Relaxed structures from a DFT study of these cases:
- an O vacancy with 2 N in place of 2 O beside it near the interface of amorphous Al2O3 on amorphous InGaZnO4
- an O vacancy near the interface of amorphous Al2O3 on amorphous InGaZnO4

They can include metastable forms and reference structures, such as a clean host or a free molecule. Learned potentials proposed many of the starting structures, and made any amorphous part.

A periodic cell (Al52Ga20In20N2O155Zn20, charge +4, net moment 2 μB), relaxed in r2SCAN:
269
Lattice="11 0 0 0 11 0 0 0 25.6374" pbc="T T T"
O 7.59 9.502 0.205
O 0.303 9.936 0.233
Ga 8.326 3.721 0.289
In 2.603 3.94 0.511
Zn 6.973 0.278 0.65
O 5.701 7.21 0.638
Zn 3.593 0.529 0.665
Ga 5.721 5.318 1.035
O 9.033 5.302 1.009
In 9.43 9.102 0.989
In 10.986 6.158 1.132
In 3.602 7.515 1.087
O 1.428 7.734 1.144
O 5.904 3.234 1.183
O 3.876 5.367 1.395
Zn 10.95 2.927 1.627
O 0.434 1.005 1.745
O 3.156 2.179 1.688
O 9.055 2.651 1.654
O 3.283 9.909 1.712
Zn 1.419 9.639 1.857
O 0.934 4.482 2.164
O 5.803 0.28 2.325
O 8.77 10.618 2.415
Ga 5.681 2.107 2.546
O 9.565 7.559 2.481
O 6.397 5.637 2.822
Zn 8.41 5.815 2.793
Ga 10.324 0.37 3.029
O 4.257 7.757 3.112
Ga 2.8 2.041 3.462
Zn 8.732 2.882 3.528
O 0.288 9.753 3.474
In 4.124 9.936 3.605
O 0.925 6.743 3.698
Zn 4.875 4.775 3.803
O 7.036 2.027 3.885
O 4.552 2.735 3.9
Ga 10.598 7.999 3.947
Ga 1.238 4.909 3.954
In 7.323 10.867 3.962
O 9.279 4.596 4.168
Zn 2.758 7.156 4.172
In 5.987 7.401 4.272
O 1.591 3.05 4.356
O 2.816 0.488 4.478
O 10.014 1.476 4.473
O 3.126 5.249 4.534
O 5.887 9.513 4.578
O 7.876 7.063 5.001
O 2.766 8.862 5.079
Zn 1.356 10.169 5.071
Ga 5.81 2.593 5.442
O 6.124 4.423 5.396
Zn 0.099 2.918 5.615
O 8.452 10.129 5.582
In 8.246 5.154 5.84
O 10.548 8.207 5.756
O 0.761 4.935 5.883
O 4.996 6.932 6.106
In 2.714 4.094 6.301
In 9.575 0.58 6.447
O 6.929 1.448 6.37
O 4.209 2.476 6.549
Zn 2.831 1.004 6.616
In 8.586 8.275 6.633
Zn 0.232 6.586 6.704
O 0.557 10.757 6.735
In 3.694 8.309 6.855
O 9.762 2.633 7.025
O 1.502 2.519 7.124
O 4.167 10.473 7.085
Zn 5.624 5.46 7.208
O 9.361 6.343 7.373
O 7.366 4.56 7.65
O 1.614 7.727 7.641
In 6.348 10.885 7.632
O 7.019 8.899 7.886
Ga 0.649 9.31 7.884
O 3.911 4.597 8.002
In 7.904 2.611 8.122
O 8.398 0.494 8.329
Ga 4.277 2.693 8.493
In 0.152 3.006 8.726
O 6.005 2.063 8.789
O 10.018 9.044 8.766
O 4.02 8.415 8.927
Ga 3.714 10.361 8.922
O 3.168 1.226 8.954
Zn 8.482 5.479 8.967
O 5.828 6.108 9.266
O 1.832 9.903 9.253
O 9.206 3.632 9.589
In 6.099 8.15 9.565
Zn 2.186 7.82 9.72
O 5.432 10.531 9.7
Ga 4.291 5.262 9.75
Zn 1.544 0.647 10.026
O 10.733 1.309 9.995
O 1.512 3.971 10.002
In 9.294 10.798 10.055
O 4.328 3.468 10.335
O 8.35 6.857 10.304
Ga 9.912 7.85 10.264
Zn 5.902 1.484 10.54
O 0.506 7.011 10.499
O 3.251 6.409 10.73
Ga 2.715 3.117 11.205
O 7.88 0.989 11.277
In 9.341 2.666 11.532
O 9.639 9.288 11.454
O 5.734 8.608 11.637
O 2.211 1.416 11.668
In 1.018 5.369 11.673
O 3.053 9.138 11.709
Zn 4.509 10.332 11.704
Ga 4.221 7.495 11.913
Zn 7.654 5.986 11.966
O 5.333 0.928 12.244
O 10.967 3.606 12.307
O 8.019 4.127 12.452
O 2.694 4.321 12.585
Ga 6.958 0.208 12.713
O 5.709 6.295 12.678
O 10.095 1.058 12.945
Ga 0.989 1.219 13.015
O 8.345 7.448 13.242
Ga 9.674 8.788 13.258
Ga 2.17 9.007 13.349
Zn 4.079 5.289 13.376
O 3.284 7.247 13.48
Ga 6.571 8.05 13.475
O 0.477 8.189 13.536
O 0.32 5.591 13.729
N 6.846 9.892 13.909
O 1.555 10.717 13.907
Al 0.098 3.893 14.11
Al 7.959 4.004 14.17
O 1.003 2.394 14.398
O 6.788 2.537 14.405
Al 0.538 6.927 14.793
O 9.599 9.806 14.794
O 9.464 3.438 14.871
In 9.844 0.892 15.021
N 5.705 2.255 14.972
O 7.47 5.448 15.031
O 3.18 9.187 15.021
O 4.156 5.638 15.344
Al 3.711 7.502 15.307
O 5.737 7.528 15.262
Al 2.119 10.45 15.635
O 2.011 6.771 15.716
Al 7.205 10.034 15.66
O 3.097 3.436 15.844
Al 5.856 5.74 15.829
O 10.166 7.242 15.873
O 0.684 4.245 16.037
Al 1.513 2.516 16.136
Al 2.451 5.068 16.108
Al 8.546 6.528 16.175
O 8.153 0.357 16.261
O 2.408 1.02 16.292
O 8.06 8.448 16.333
Al 9.974 8.977 16.383
O 0.642 9.712 16.381
Al 4.613 2.93 16.497
O 10.729 1.855 16.649
O 5.76 9.735 16.731
Al 9.893 3.526 16.753
O 5.802 4.196 16.812
Al 6.397 8.089 17.044
O 9.001 5.085 17.144
O 8.129 2.788 17.303
O 6.885 6.37 17.309
O 4.148 7.699 17.312
O 2.897 10.185 17.649
Al 7.369 4.314 17.66
Al 7.977 1.139 17.839
Al 4.393 9.413 17.825
O 4.46 1.918 17.874
O 2.615 5.25 17.859
Al 2.767 1.075 18.147
O 1.689 2.617 18.084
Al 1.189 9.623 18.073
Al 2.876 6.912 18.366
O 10.223 9.101 18.376
O 10.418 3.511 18.538
O 1.484 7.973 18.537
O 6.578 0.473 18.664
Al 10.995 1.786 18.676
Al 1.278 4.316 18.702
O 1.004 0.216 18.824
O 9.422 0.811 18.797
O 0.22 5.746 18.846
O 6.765 8.416 18.773
Al 9.571 5.049 19.226
Al 10.822 7.427 19.232
O 7.565 4.791 19.346
Al 7.327 6.762 19.256
O 9.065 6.855 19.261
Al 5.241 1.503 19.473
O 4.642 9.377 19.63
Al 9.559 10.27 19.632
Al 6.462 9.944 19.842
O 3.48 0.913 19.85
O 3.555 6.746 19.972
O 6.083 2.817 20.432
O 1.96 4.267 20.384
O 6.026 6.38 20.395
O 0.549 1.918 20.451
O 8.093 10.108 20.507
Al 1.051 0.198 20.728
Al 6.205 4.618 20.838
Al 4.927 7.775 20.773
O 2.165 9.784 20.825
O 5.674 0.366 20.902
O 9.854 4.747 20.947
Al 3.849 10.501 20.948
O 0.208 7.49 20.958
O 10.549 10.311 21.041
Al 3.031 5.498 21.109
Al 1.361 3.012 21.505
O 6.272 8.795 21.481
O 4.448 4.569 21.66
Al 6.674 1.683 21.829
Al 0.136 5.81 21.834
Al 1.746 8.2 21.772
O 3.679 8.268 22.012
O 8.338 2.356 22.233
O 1.896 6.311 22.184
Al 7.668 9.628 22.163
O 7.264 4.861 22.316
Al 8.953 4.208 22.398
O 1.051 0.468 22.53
O 2.745 2.458 22.515
O 0.49 3.994 22.647
O 3.931 10.958 22.751
Al 4.189 3.37 22.941
Al 10.672 10.238 22.863
O 7.076 0.126 23.026
O 9.136 9.084 23.001
O 5.666 2.411 23.129
O 9.852 5.955 23.094
Al 2.521 0.853 23.312
O 0.841 8.87 23.267
O 5.081 6.464 23.593
Al 4.196 7.933 23.645
Al 6.632 5.773 23.707
Al 5.414 10.858 23.735
Al 9.328 7.465 23.771
Al 8.754 1.719 23.853
O 10.057 0.544 24.178
O 9.369 3.543 24.204
O 7.63 7.177 24.208
O 5.407 9.153 24.239
Al 0.15 3.961 24.342
O 4.102 3.487 24.708
O 2.889 8.088 24.794
O 2.188 0.546 24.972
Al 5.76 2.667 25.022
Al 1.099 8.418 25.007
O 6.715 4.613 25.092
O 5.239 0.831 25.23
O 7.552 1.971 25.169
O 1.067 5.173 25.21
O 10.33 7.676 25.222
Al 6.584 8.237 25.19
O 0.634 2.607 25.369
Al 0.483 0.769 25.497

A periodic cell (Al52Ga20In20N2O155Zn20, charge +2, net moment 2 μB), relaxed in r2SCAN:
269
Lattice="11 0 0 0 11 0 0 0 25.6374" pbc="T T T"
Ga 8.269 3.751 0.084
O 7.565 9.497 0.153
O 0.273 9.918 0.176
In 2.573 3.983 0.486
Zn 3.534 0.557 0.679
O 5.706 7.216 0.657
Zn 6.904 0.201 0.761
In 9.395 9.107 1.001
O 5.777 3.247 1.121
Ga 5.679 5.321 1.072
In 3.587 7.547 1.082
O 1.404 7.743 1.124
O 8.98 5.22 1.15
In 10.996 6.162 1.21
O 3.829 5.419 1.297
Zn 0.08 2.899 1.616
O 9.121 3.013 1.605
O 0.255 0.978 1.659
O 3.033 2.201 1.657
O 3.276 9.888 1.671
Zn 1.403 9.65 1.809
O 0.957 4.499 2.154
O 8.668 10.679 2.333
O 5.734 0.31 2.368
Ga 5.709 2.156 2.527
O 9.573 7.533 2.476
O 6.36 5.575 2.848
Ga 10.257 0.304 3.032
Zn 8.367 5.864 3.015
O 4.244 7.716 3.105
O 0.275 9.726 3.425
Ga 2.813 2.067 3.461
Zn 8.827 2.932 3.555
In 4.146 9.898 3.573
O 7.114 2.151 3.731
O 0.945 6.69 3.673
O 4.563 2.731 3.879
Zn 4.944 4.748 3.975
Ga 1.257 4.85 3.999
Ga 10.619 7.96 3.956
In 7.284 10.926 4.063
O 1.456 2.971 4.23
O 9.36 4.61 4.248
Zn 2.778 7.102 4.213
In 5.961 7.369 4.345
O 2.844 0.462 4.401
O 9.974 1.469 4.412
O 5.904 9.446 4.535
O 3.141 5.176 4.572
O 7.88 6.919 4.967
Zn 1.391 10.121 5.026
O 2.817 8.838 5.08
O 8.667 9.967 5.343
Ga 5.844 2.504 5.428
O 6.215 4.324 5.496
Zn 0.173 2.862 5.691
O 10.596 8.099 5.752
O 6.749 0.983 5.908
O 0.844 4.864 5.94
In 8.277 5.026 5.968
O 4.982 6.854 6.165
In 9.602 0.484 6.362
Zn 2.944 0.969 6.452
O 4.283 2.432 6.521
In 2.808 4.139 6.477
In 8.609 8.22 6.591
O 0.56 10.685 6.645
Zn 0.273 6.518 6.75
In 3.686 8.278 6.916
O 1.649 2.385 7.039
O 9.842 2.486 7.073
O 4.14 10.502 7.144
Zn 5.683 5.442 7.391
O 9.378 6.307 7.364
O 1.659 7.68 7.614
In 6.361 10.83 7.579
O 7.465 4.397 7.822
O 6.991 8.832 7.81
Ga 0.691 9.272 7.835
O 8.442 0.353 8.14
O 4.071 4.518 8.077
In 8.144 2.51 8.502
Ga 4.525 2.701 8.459
O 6.146 1.788 8.566
In 0.395 2.648 8.745
O 10.087 8.99 8.753
Zn 8.652 5.468 9.019
O 4.038 8.451 8.976
Ga 3.727 10.495 8.972
O 1.903 9.952 9.089
O 3.411 1.374 9.307
O 5.997 6.157 9.29
O 9.609 3.714 9.563
In 6.065 8.204 9.592
Zn 2.353 7.861 9.83
O 5.497 10.393 9.82
O 1.778 3.694 9.88
O 10.91 1.049 10.019
In 9.262 10.811 10
O 4.802 3.318 10.339
Ga 10.102 7.843 10.273
Ga 4.904 5.154 10.383
O 8.564 6.841 10.376
O 0.708 7.001 10.501
Zn 6.099 1.357 10.553
O 8.06 1.512 10.629
Zn 1.442 10.968 10.636
O 3.372 6.287 10.769
Ga 3.044 2.676 10.888
In 1.479 5.205 11.327
O 9.852 9.349 11.438
In 9.394 2.923 11.535
O 2.623 9.504 11.593
Zn 4.458 10.169 11.657
O 2.124 1.347 11.781
Zn 7.644 6.154 11.993
O 5.474 8.462 11.982
O 5.011 0.956 12.095
O 5.663 5.707 12.093
O 2.969 3.983 12.302
O 10.913 4.186 12.29
Ga 4.319 6.952 12.253
O 8.094 4.303 12.466
O 10.052 1.391 12.972
Ga 0.948 1.349 13.125
O 8.127 7.764 13.207
Ga 9.678 8.85 13.222
Ga 2.073 9.083 13.298
O 3.126 7.441 13.48
O 0.406 8.127 13.583
Ga 6.516 8.627 13.576
Ga 5.732 0.918 13.75
Zn 3.887 3.654 13.84
Al 0.074 4.085 14.024
O 1.28 10.758 13.973
N 6.649 10.398 14.124
Al 7.866 4.075 14.16
O 1.006 2.647 14.402
O 6.793 2.654 14.427
O 1.076 5.464 14.4
N 5.287 2.502 14.71
O 9.495 9.879 14.732
O 9.484 3.736 14.873
In 9.645 0.964 14.972
O 7.374 5.575 14.979
Al 0.602 7.051 14.975
O 3.135 9.36 14.981
Al 3.657 7.628 15.246
O 5.635 7.671 15.156
O 4.036 5.766 15.271
Al 1.975 10.506 15.633
Al 5.731 5.813 15.735
O 3.023 3.519 15.769
Al 7.116 10.171 15.835
O 10.062 7.311 15.857
Al 2.323 5.219 15.953
O 2.029 7.104 16.021
Al 1.395 2.583 16.186
Al 8.427 6.592 16.164
O 2.318 1.086 16.256
O 7.932 8.53 16.32
Al 4.592 2.983 16.431
Al 9.823 9.075 16.355
O 0.522 9.745 16.392
O 8.26 0.289 16.474
O 0.641 4.258 16.538
O 10.617 1.899 16.576
Al 9.845 3.605 16.768
O 5.72 4.292 16.776
O 5.667 9.854 16.824
Al 6.217 8.145 17.053
O 8.898 5.154 17.155
O 8.035 2.839 17.284
O 6.785 6.457 17.268
O 4.208 7.81 17.334
Al 7.275 4.378 17.617
O 2.78 10.246 17.651
O 4.394 1.977 17.831
O 2.62 5.297 17.764
Al 7.967 1.234 17.929
Al 4.288 9.513 17.864
Al 2.708 1.118 18.124
O 1.608 2.578 18.129
Al 1.066 9.661 18.079
Al 2.795 6.979 18.204
O 10.12 9.142 18.386
Al 1.187 4.391 18.457
O 10.27 3.51 18.586
O 1.412 8.036 18.573
O 6.537 0.555 18.696
Al 10.938 1.843 18.766
O 0.123 5.792 18.81
O 6.698 8.478 18.782
O 0.889 0.223 18.877
O 9.367 0.904 18.923
Al 9.493 5.077 19.227
Al 7.25 6.818 19.225
Al 10.742 7.463 19.222
O 7.447 4.847 19.317
O 8.983 6.887 19.293
Al 5.173 1.564 19.433
O 4.583 9.465 19.649
Al 9.514 10.312 19.652
O 3.453 0.946 19.82
Al 6.411 10 19.845
O 3.498 6.822 19.859
O 1.883 4.314 20.245
O 6.001 2.888 20.387
O 5.967 6.456 20.4
O 0.493 1.928 20.521
O 8.039 10.14 20.52
Al 4.843 7.83 20.719
Al 0.976 0.212 20.773
Al 6.134 4.693 20.788
O 5.64 0.44 20.929
O 9.773 4.745 20.946
O 0.138 7.525 20.941
O 2.125 9.831 20.853
Al 2.961 5.539 20.952
Al 3.794 10.563 20.957
O 10.487 10.309 21.072
Al 1.343 3.107 21.429
O 6.187 8.863 21.488
O 4.367 4.613 21.591
Al 1.694 8.202 21.738
Al 6.578 1.797 21.754
Al 0.084 5.833 21.794
O 3.625 8.269 21.992
O 1.862 6.329 22.088
O 8.245 2.34 22.241
Al 7.624 9.616 22.154
O 7.189 4.865 22.283
O 2.699 2.469 22.445
Al 8.88 4.2 22.392
O 0.997 0.429 22.586
O 0.504 4.064 22.614
O 3.892 10.991 22.761
Al 4.119 3.418 22.887
Al 10.626 10.198 22.876
O 9.825 6.019 23.043
O 9.077 9.072 22.995
O 7.104 0.133 23.103
O 5.601 2.439 23.105
Al 2.469 0.893 23.313
O 0.774 8.813 23.258
O 5.031 6.462 23.6
Al 4.145 7.928 23.619
Al 6.581 5.781 23.681
Al 5.372 10.854 23.742
Al 8.461 1.387 23.756
Al 9.295 7.473 23.772
O 9.936 0.474 24.146
O 9.317 3.713 24.149
O 7.592 7.166 24.192
O 5.368 9.146 24.219
Al 0.098 3.986 24.298
O 4.024 3.483 24.654
O 2.85 8.088 24.772
O 2.142 0.581 24.974
Al 5.669 2.655 25.007
Al 1.057 8.384 24.998
O 6.674 4.641 25.071
O 5.206 0.826 25.231
O 7.515 1.982 25.169
O 0.996 5.181 25.215
Al 6.548 8.226 25.174
O 0.532 2.591 25.288
O 10.261 7.643 25.255
Al 0.398 0.761 25.431

A periodic cell (Al52Ga20In20N2O155Zn20, charge +3, net moment 1 μB), relaxed in r2SCAN:
269
Lattice="11 0 0 0 11 0 0 0 25.6374" pbc="T T T"
O 7.599 9.511 0.186
O 0.307 9.94 0.219
Ga 8.322 3.736 0.289
In 2.599 3.946 0.511
O 5.7 7.212 0.616
Zn 6.997 0.286 0.676
Zn 3.599 0.533 0.673
Ga 5.716 5.321 1.035
O 9.028 5.318 1.001
In 9.434 9.111 0.993
In 10.987 6.165 1.144
In 3.603 7.532 1.087
O 1.429 7.742 1.131
O 5.898 3.24 1.174
O 3.869 5.384 1.367
O 9.054 2.665 1.644
Zn 10.95 2.925 1.629
O 0.424 1.003 1.736
O 3.148 2.185 1.681
O 3.287 9.9 1.699
Zn 1.42 9.644 1.856
O 0.94 4.479 2.151
O 5.801 0.289 2.321
O 8.754 10.641 2.391
Ga 5.682 2.117 2.544
O 9.566 7.565 2.475
O 6.395 5.636 2.813
Zn 8.407 5.825 2.797
Ga 10.315 0.369 3.029
O 4.265 7.76 3.107
Ga 2.799 2.044 3.461
Zn 8.74 2.891 3.527
O 0.281 9.753 3.463
In 4.124 9.939 3.604
O 0.927 6.743 3.662
Zn 4.889 4.783 3.825
O 7.039 2.046 3.87
O 4.548 2.74 3.893
Ga 1.237 4.91 3.946
Ga 10.598 7.995 3.949
In 7.324 10.89 3.984
O 9.29 4.608 4.156
Zn 2.761 7.154 4.17
O 1.582 3.051 4.344
In 5.993 7.414 4.282
O 2.812 0.482 4.457
O 10.011 1.485 4.462
O 3.127 5.248 4.523
O 5.889 9.523 4.581
O 7.888 7.058 4.991
O 2.768 8.857 5.074
Zn 1.356 10.162 5.066
Ga 5.799 2.588 5.441
O 6.127 4.416 5.4
O 8.504 10.117 5.542
Zn 0.093 2.929 5.612
In 8.258 5.149 5.841
O 10.568 8.199 5.756
O 0.763 4.944 5.869
O 4.995 6.926 6.106
O 6.915 1.421 6.341
In 2.712 4.101 6.301
In 9.588 0.578 6.449
O 4.194 2.471 6.542
Zn 2.799 0.998 6.632
In 8.594 8.279 6.63
Zn 0.236 6.582 6.72
O 0.583 10.764 6.739
In 3.694 8.306 6.861
O 9.751 2.644 7.014
O 1.491 2.532 7.12
O 4.146 10.47 7.095
Zn 5.628 5.462 7.215
O 9.365 6.343 7.376
In 6.326 10.89 7.642
O 7.363 4.563 7.652
O 1.619 7.722 7.652
O 7.011 8.904 7.875
Ga 0.653 9.31 7.888
O 3.913 4.59 8.011
In 7.899 2.611 8.113
O 8.389 0.496 8.317
Ga 4.269 2.686 8.486
In 0.146 3.019 8.726
O 5.996 2.046 8.774
O 10.017 9.04 8.765
O 4.024 8.408 8.941
Ga 3.698 10.356 8.932
O 3.149 1.232 8.954
Zn 8.488 5.48 8.968
O 5.832 6.099 9.282
O 1.825 9.898 9.27
O 9.2 3.64 9.589
In 6.115 8.145 9.566
Zn 2.187 7.805 9.717
O 5.405 10.541 9.726
Ga 4.296 5.251 9.758
Zn 1.523 0.653 10.021
O 10.715 1.32 10.006
O 1.524 3.964 10.014
In 9.279 10.793 10.048
O 4.343 3.453 10.345
O 8.344 6.865 10.308
Ga 9.915 7.85 10.264
Zn 5.894 1.507 10.549
O 0.509 7.006 10.511
O 3.251 6.394 10.744
Ga 2.727 3.103 11.21
O 7.871 0.993 11.283
In 9.337 2.661 11.519
O 9.651 9.287 11.463
O 2.209 1.405 11.672
In 1.028 5.358 11.671
O 5.737 8.603 11.651
O 3.055 9.135 11.719
Zn 4.512 10.337 11.684
Ga 4.218 7.498 11.911
Zn 7.651 5.983 11.955
O 5.326 0.935 12.258
O 10.959 3.604 12.312
O 8.018 4.128 12.455
O 2.7 4.302 12.6
Ga 6.95 0.21 12.715
O 5.712 6.29 12.689
O 10.092 1.057 12.956
Ga 0.984 1.217 13.014
O 8.348 7.439 13.259
Ga 9.674 8.784 13.259
Ga 2.17 9.006 13.35
Zn 4.087 5.283 13.366
O 3.288 7.242 13.486
Ga 6.572 8.052 13.464
O 0.479 8.189 13.553
O 0.338 5.584 13.741
N 6.852 9.889 13.912
O 1.551 10.715 13.913
Al 0.098 3.887 14.105
Al 7.963 4.006 14.169
O 1.002 2.391 14.404
O 6.795 2.541 14.428
Al 0.544 6.923 14.799
O 9.599 9.799 14.803
O 9.467 3.445 14.879
In 9.84 0.887 15.022
N 5.697 2.272 14.968
O 7.47 5.44 15.045
O 3.179 9.184 15.031
O 4.154 5.63 15.348
Al 3.713 7.497 15.304
O 5.736 7.521 15.273
Al 2.114 10.447 15.633
O 2.014 6.769 15.73
Al 7.212 10.027 15.659
Al 5.852 5.736 15.832
O 3.096 3.429 15.854
O 10.172 7.235 15.883
Al 1.512 2.511 16.139
O 0.686 4.24 16.055
Al 2.454 5.064 16.11
Al 8.548 6.526 16.173
O 8.154 0.351 16.268
O 2.403 1.013 16.299
O 8.062 8.439 16.339
Al 9.977 8.971 16.386
O 0.644 9.707 16.39
Al 4.614 2.928 16.501
O 10.727 1.851 16.655
O 5.763 9.733 16.733
Al 9.897 3.527 16.753
O 5.797 4.196 16.825
Al 6.394 8.083 17.042
O 9.003 5.085 17.151
O 8.129 2.788 17.306
O 6.885 6.365 17.317
O 4.151 7.697 17.32
Al 7.37 4.315 17.661
O 2.9 10.184 17.662
Al 7.977 1.138 17.841
Al 4.396 9.411 17.825
O 4.46 1.913 17.876
O 2.618 5.246 17.864
O 1.689 2.612 18.09
Al 1.193 9.621 18.08
Al 2.767 1.07 18.151
Al 2.877 6.91 18.366
O 10.224 9.098 18.382
O 10.418 3.509 18.541
O 1.484 7.969 18.54
O 6.578 0.471 18.665
Al 10.995 1.784 18.676
Al 1.276 4.315 18.698
O 1.001 0.214 18.827
O 9.421 0.812 18.802
O 0.219 5.745 18.844
O 6.767 8.415 18.772
Al 9.57 5.047 19.227
Al 10.82 7.425 19.233
O 7.568 4.785 19.349
Al 7.326 6.76 19.252
O 9.064 6.853 19.267
Al 5.241 1.497 19.476
O 4.644 9.374 19.631
Al 9.56 10.27 19.635
Al 6.463 9.939 19.842
O 3.479 0.908 19.855
O 3.554 6.746 19.974
O 6.085 2.811 20.43
O 1.956 4.269 20.382
O 6.023 6.375 20.388
O 0.547 1.918 20.454
O 8.093 10.107 20.507
Al 1.051 0.2 20.73
Al 6.205 4.614 20.834
Al 4.929 7.771 20.774
O 2.161 9.782 20.819
O 5.674 0.36 20.9
O 9.857 4.743 20.947
O 0.209 7.488 20.957
O 10.549 10.315 21.044
Al 3.849 10.491 20.953
Al 3.031 5.496 21.107
Al 1.36 3.014 21.505
O 6.278 8.788 21.476
O 4.447 4.56 21.649
Al 6.675 1.677 21.83
Al 0.138 5.809 21.837
Al 1.745 8.202 21.772
O 3.681 8.284 22.006
O 8.337 2.356 22.231
O 1.901 6.315 22.181
Al 7.668 9.627 22.164
O 7.262 4.863 22.31
Al 8.95 4.212 22.397
O 1.057 0.466 22.53
O 2.745 2.457 22.509
O 0.498 4.003 22.648
O 3.933 10.96 22.752
Al 4.189 3.369 22.938
Al 10.672 10.241 22.866
O 7.073 0.125 23.02
O 9.138 9.086 22.997
O 5.666 2.41 23.124
O 9.848 5.96 23.087
Al 2.524 0.856 23.314
O 0.84 8.87 23.261
O 5.078 6.465 23.553
Al 4.197 7.936 23.64
Al 6.627 5.777 23.702
Al 5.416 10.861 23.741
Al 9.327 7.468 23.772
Al 8.758 1.729 23.854
O 10.058 0.549 24.17
O 9.368 3.551 24.194
O 7.626 7.182 24.195
O 5.41 9.153 24.23
Al 0.149 3.967 24.343
O 4.098 3.487 24.701
O 2.89 8.09 24.782
O 2.193 0.555 24.973
Al 5.758 2.666 25.022
Al 1.1 8.419 25.005
O 6.711 4.618 25.082
O 5.243 0.834 25.23
O 7.553 1.977 25.163
O 1.061 5.182 25.205
O 10.329 7.681 25.218
Al 6.591 8.245 25.187
O 0.63 2.608 25.36
Al 0.486 0.772 25.497
